Relaxed structures: Pm-3m ErMg(100) on Fm-3m ZrN(100)

4 cells of ErMg(100) on 5 of ZrN(100), with [001] along [01-3]; the film is strained by −3.4% and −3.4% in the plane and +4.8% along its normal. The learned potential PET-MAD placed the film on the substrate, for up to three pairs of terminations. DFT then relaxed up to 6 Å on each side of the interface, with the rest of the substrate held and the rest of the film rigid, and the same atoms of each slab alone.

The interface (16 Er, 16 Mg, 30 N and 30 Zr atoms), relaxed in r2SCAN+rVV10:
92
Lattice="3.2387 6.4773 0 -6.4773 3.2387 0 0 0 43.2" pbc="T T F"
N -6.473 3.24 7.275
N -3.234 3.24 7.275
N 0.004 3.24 7.275
N -3.234 6.478 7.275
N 0.004 6.478 7.275
Zr -1.618 1.62 7.478
Zr -4.856 4.858 7.478
Zr -1.618 4.858 7.478
Zr 1.621 4.858 7.478
Zr -1.618 8.097 7.478
N -1.617 1.619 9.63
N -4.856 4.857 9.63
N -1.617 4.857 9.63
N 1.621 4.857 9.63
N -1.617 8.096 9.63
Zr -3.239 3.237 9.662
Zr -0.001 3.237 9.662
Zr -3.239 6.476 9.662
Zr 0 6.476 9.662
Zr 3.238 6.476 9.662
N 0 0 11.939
Zr -1.619 1.619 11.939
N -3.239 3.239 11.939
N 0 3.239 11.939
Zr -4.858 4.858 11.939
Zr -1.619 4.858 11.939
Zr 1.619 4.858 11.939
N -3.239 6.477 11.939
N 0 6.477 11.939
Zr -1.619 8.097 11.939
Zr 0 0 14.229
N -1.619 1.619 14.229
Zr -3.239 3.239 14.229
Zr 0 3.239 14.229
N -4.858 4.858 14.229
N -1.619 4.858 14.229
N 1.619 4.858 14.229
Zr -3.239 6.477 14.229
Zr 0 6.477 14.229
N -1.619 8.097 14.229
Zr -1.619 1.619 16.495
N -6.468 3.238 16.537
N -3.247 3.239 16.537
N 0.001 3.247 16.537
N 0 6.469 16.537
Zr -4.853 4.867 16.553
Zr -1.628 4.863 16.553
Zr 1.629 4.853 16.553
N -3.238 6.477 16.559
Zr -1.624 8.087 16.553
N -1.619 1.619 18.739
Zr -6.468 3.249 18.776
Zr -3.247 3.228 18.777
Zr -0.011 3.248 18.776
Zr 0.011 6.469 18.776
N -1.63 4.812 18.856
N -4.903 4.87 18.856
N 1.631 4.904 18.856
Zr -3.238 6.477 18.864
N -1.573 8.085 18.856
Er -1.759 4.55 21.298
Er -5.164 4.998 21.297
Er 1.76 5.166 21.297
Er -1.312 7.956 21.298
Mg -1.616 1.618 23.477
Mg -3.238 6.477 23.642
Mg -4.856 3.238 23.829
Mg 0.004 4.853 23.829
Er 0.795 2.452 25.717
Er -2.452 4.03 25.715
Er 2.457 5.683 25.716
Er -0.79 7.259 25.714
Mg -1.617 1.617 27.657
Mg -4.856 3.237 27.657
Mg 0.002 4.856 27.657
Mg -3.236 6.475 27.657
Er 0.812 2.427 29.622
Er -2.426 4.046 29.622
Er 2.432 5.666 29.622
Er -0.807 7.285 29.622
Mg -1.615 1.616 31.633
Mg -4.854 3.236 31.633
Mg 0.004 4.855 31.633
Mg -3.234 6.474 31.633
Er 0.813 2.426 33.669
Er -2.426 4.045 33.669
Er 2.432 5.665 33.669
Er -0.806 7.284 33.669
Mg -1.615 1.617 35.748
Mg -4.854 3.236 35.748
Mg 0.004 4.855 35.748
Mg -3.234 6.474 35.748

The strained slab of Pm-3m ErMg(100) alone (16 Er and 16 Mg atoms), relaxed in r2SCAN+rVV10:
32
Lattice="3.2387 6.4773 0 -6.4773 3.2387 0 0 0 28" pbc="T T F"
Er 0.816 2.426 7.176
Er -2.423 4.046 7.176
Er 2.435 5.665 7.176
Er -0.804 7.284 7.176
Mg -1.613 1.617 9.06
Mg -4.852 3.236 9.06
Mg 0.006 4.855 9.06
Mg -3.233 6.475 9.06
Er 0.815 2.427 11.009
Er -2.423 4.046 11.009
Er 2.434 5.665 11.009
Er -0.804 7.285 11.009
Mg -1.614 1.617 12.96
Mg -4.853 3.236 12.96
Mg 0.005 4.856 12.96
Mg -3.233 6.475 12.96
Er 0.815 2.426 14.924
Er -2.424 4.046 14.924
Er 2.434 5.665 14.924
Er -0.804 7.285 14.924
Mg -1.612 1.616 16.935
Mg -4.851 3.235 16.935
Mg 0.007 4.854 16.935
Mg -3.232 6.474 16.935
Er 0.816 2.425 18.972
Er -2.423 4.045 18.972
Er 2.435 5.664 18.972
Er -0.803 7.284 18.972
Mg -1.612 1.616 21.051
Mg -4.851 3.235 21.051
Mg 0.007 4.855 21.051
Mg -3.231 6.474 21.051

The interface (16 Er, 16 Mg, 30 N and 30 Zr atoms), relaxed in r2SCAN+rVV10:
92
Lattice="3.2387 6.4773 0 -6.4773 3.2387 0 0 0 40.96" pbc="T T F"
N -6.473 3.24 6.507
N -3.234 3.24 6.507
N 0.004 3.24 6.507
N -3.234 6.478 6.507
N 0.004 6.478 6.507
Zr -1.618 1.62 6.711
Zr -4.856 4.858 6.711
Zr -1.618 4.858 6.711
Zr 1.621 4.858 6.711
Zr -1.618 8.097 6.711
N -1.617 1.619 8.862
Zr -3.239 3.237 8.895
Zr -0.001 3.237 8.895
N -4.856 4.857 8.862
N -1.617 4.857 8.862
N 1.621 4.857 8.862
Zr -3.239 6.476 8.895
Zr 0 6.476 8.895
Zr 3.238 6.476 8.895
N -1.617 8.096 8.862
N 0 0 11.172
Zr -1.619 1.619 11.172
N -3.239 3.239 11.172
N 0 3.239 11.172
Zr -4.858 4.858 11.172
Zr -1.619 4.858 11.172
Zr 1.619 4.858 11.172
N -3.239 6.477 11.172
N 0 6.477 11.172
Zr -1.619 8.097 11.172
Zr 0 0 13.462
N -1.619 1.619 13.462
Zr -3.239 3.239 13.462
Zr 0 3.239 13.462
N -4.858 4.858 13.462
N -1.619 4.858 13.462
N 1.619 4.858 13.462
Zr -3.239 6.477 13.462
Zr 0 6.477 13.462
N -1.619 8.097 13.462
Zr -1.619 1.62 15.769
N -3.244 3.239 15.798
N -0.001 3.238 15.772
Zr -4.86 4.858 15.769
Zr -1.618 4.857 15.769
Zr 1.618 4.856 15.769
N -3.234 6.477 15.797
N 0 6.481 15.797
Zr -1.619 8.097 15.773
N -3.239 9.71 15.798
N -1.62 1.635 18.018
Zr -0.002 3.237 18.016
N 1.617 4.838 18.016
N -4.875 4.858 18.015
N -1.601 4.856 18.019
N -1.619 8.096 18.049
Zr -3.297 3.246 18.089
Zr -3.18 6.469 18.087
Zr 0.007 6.535 18.088
Zr -3.248 9.656 18.089
Mg -1.694 1.824 20.206
Mg 1.686 4.639 20.204
Mg -5.065 4.79 20.199
Mg -1.402 4.931 20.212
Er -1.637 8.1 21.098
Er -0.011 3.209 22.591
Er -3.245 4.807 22.577
Er 1.558 6.46 22.577
Mg -2.581 2.344 24.378
Mg -5.638 3.873 24.353
Mg -0.891 5.768 24.377
Mg -3.925 7.313 24.352
Er -0.021 3.206 26.366
Er -3.26 4.825 26.366
Er 1.598 6.445 26.366
Er -1.64 8.064 26.366
Mg -2.45 2.396 28.331
Mg -5.689 4.016 28.331
Mg -0.831 5.635 28.331
Mg -4.069 7.254 28.331
Er -0.024 3.206 30.349
Er -3.263 4.825 30.349
Er 1.595 6.445 30.349
Er -1.644 8.064 30.349
Mg -2.449 2.398 32.369
Mg -5.687 4.017 32.369
Mg -0.829 5.637 32.369
Mg -4.068 7.256 32.369
Er -0.02 3.206 34.339
Er -3.258 4.825 34.339
Er 1.6 6.445 34.339
Er -1.639 8.064 34.339

The strained slab of Pm-3m ErMg(100) alone (16 Er and 16 Mg atoms), relaxed in r2SCAN+rVV10:
32
Lattice="3.2387 6.4773 0 -6.4773 3.2387 0 0 0 28" pbc="T T F"
Mg -2.461 2.389 7.055
Mg -5.696 4.007 7.056
Mg -0.842 5.625 7.056
Mg -4.079 7.243 7.056
Er -0.031 3.197 9.134
Er -3.269 4.816 9.136
Er 1.588 6.436 9.132
Er -1.65 8.055 9.133
Mg -2.459 2.386 11.112
Mg -5.699 4.006 11.112
Mg -0.84 5.627 11.112
Mg -4.079 7.246 11.112
Er -0.031 3.197 13.085
Er -3.269 4.817 13.085
Er 1.589 6.436 13.085
Er -1.65 8.055 13.085
Mg -2.46 2.388 15.05
Mg -5.698 4.007 15.05
Mg -0.84 5.626 15.05
Mg -4.079 7.246 15.05
Er -0.034 3.197 17.067
Er -3.273 4.817 17.067
Er 1.585 6.436 17.067
Er -1.653 8.055 17.067
Mg -2.458 2.389 19.088
Mg -5.697 4.009 19.088
Mg -0.839 5.628 19.088
Mg -4.078 7.247 19.088
Er -0.029 3.197 21.057
Er -3.268 4.817 21.057
Er 1.59 6.436 21.057
Er -1.649 8.055 21.057
